Relaxed structures: P-421m BaS3(001) on Fm-3m SrPo(100)

1 cell of BaS3(001) on 2 of SrPo(100), with [100] along [001]; the film is strained by −0.8% and −0.8% in the plane and +0.8% along its normal. The learned potential PET-MAD placed the film on the substrate, for up to three pairs of terminations. DFT then relaxed up to 6 Å on each side of the interface, with the rest of the substrate held and the rest of the film rigid, and the same atoms of each slab alone.

The interface (10 Ba, 12 Po, 30 S and 12 Sr atoms), relaxed in r2SCAN+rVV10:
64
Lattice="4.8193 4.8193 0 -4.8193 4.8193 0 0 0 53.76" pbc="T T F"
Po -0.01 4.826 6.679
Po 4.81 4.826 6.679
Sr -2.418 2.418 6.801
Sr 2.401 2.418 6.801
Sr -0.002 0.007 10.091
Po -2.414 2.414 10.118
Po 2.405 2.414 10.118
Sr -0.001 4.826 10.091
Po 0 0 13.489
Sr -2.41 2.41 13.489
Sr 2.41 2.41 13.489
Po 0 4.819 13.489
Sr 0 0 16.897
Po -2.41 2.41 16.897
Po 2.41 2.41 16.897
Sr 0 4.819 16.897
Sr -2.356 2.4 20.346
Po 0.022 4.841 20.27
Po 0.023 9.598 20.27
Sr -2.417 7.22 20.355
Sr 0.037 4.882 23.599
Sr 0.037 9.543 23.6
Po -2.267 2.393 23.82
Po 2.346 2.394 23.868
S 0.118 5.424 26.541
S 0.12 8.989 26.542
S 0.107 7.206 27.626
Ba -2.294 4.797 28.312
Ba 2.524 4.789 28.31
S 0.124 2.384 29.183
S -1.628 2.383 30.289
S 1.87 2.384 30.297
S 0.121 5.46 30.576
S 0.119 8.947 30.576
S 0.121 7.203 31.703
Ba -2.29 4.793 32.538
Ba 2.53 4.794 32.539
S 0.123 2.384 33.414
S -1.617 2.401 34.535
S 1.863 2.371 34.537
S 0.105 5.463 34.734
S 0.136 8.943 34.734
S 0.123 7.203 35.855
Ba -2.29 4.793 36.733
Ba 2.53 4.794 36.734
S 0.123 2.384 37.609
S -1.617 2.401 38.73
S 1.863 2.371 38.732
S 0.105 5.463 38.928
S 0.136 8.943 38.929
S 0.123 7.203 40.05
Ba -2.29 4.793 40.928
Ba 2.53 4.794 40.929
S 0.123 2.383 41.797
S -1.628 2.384 42.916
S 1.872 2.386 42.918
S 0.124 5.453 43.176
S 0.119 8.951 43.169
S 0.125 7.205 44.275
Ba -2.287 4.796 45.156
Ba 2.533 4.801 45.162
S 0.124 2.385 45.872
S -1.585 2.395 47.042
S 1.839 2.386 47.041

The strained slab of P-421m BaS3(001) alone (10 Ba and 30 S atoms), relaxed in r2SCAN+rVV10:
40
Lattice="4.8193 4.8193 0 -4.8193 4.8193 0 0 0 34.56" pbc="T T F"
S 0.138 5.483 7.003
S 0.139 8.907 7.005
S 0.136 7.194 8.185
Ba -2.271 4.787 8.846
Ba 2.548 4.789 8.845
S 0.136 2.378 9.731
S -1.613 2.377 10.838
S 1.888 2.378 10.834
S 0.138 5.45 11.124
S 0.136 8.942 11.121
S 0.135 7.197 12.246
Ba -2.274 4.787 13.086
Ba 2.546 4.787 13.088
S 0.139 2.377 13.962
S -1.601 2.394 15.084
S 1.879 2.364 15.085
S 0.121 5.456 15.282
S 0.152 8.937 15.283
S 0.139 7.196 16.404
Ba -2.274 4.787 17.281
Ba 2.546 4.787 17.283
S 0.139 2.377 18.157
S -1.601 2.394 19.279
S 1.879 2.364 19.28
S 0.121 5.456 19.477
S 0.152 8.937 19.477
S 0.139 7.196 20.598
Ba -2.274 4.787 21.476
Ba 2.546 4.787 21.477
S 0.139 2.376 22.345
S -1.612 2.377 23.464
S 1.888 2.38 23.466
S 0.14 5.447 23.724
S 0.135 8.944 23.717
S 0.141 7.199 24.824
Ba -2.271 4.79 25.704
Ba 2.549 4.794 25.711
S 0.14 2.378 26.421
S -1.569 2.389 27.591
S 1.855 2.38 27.589
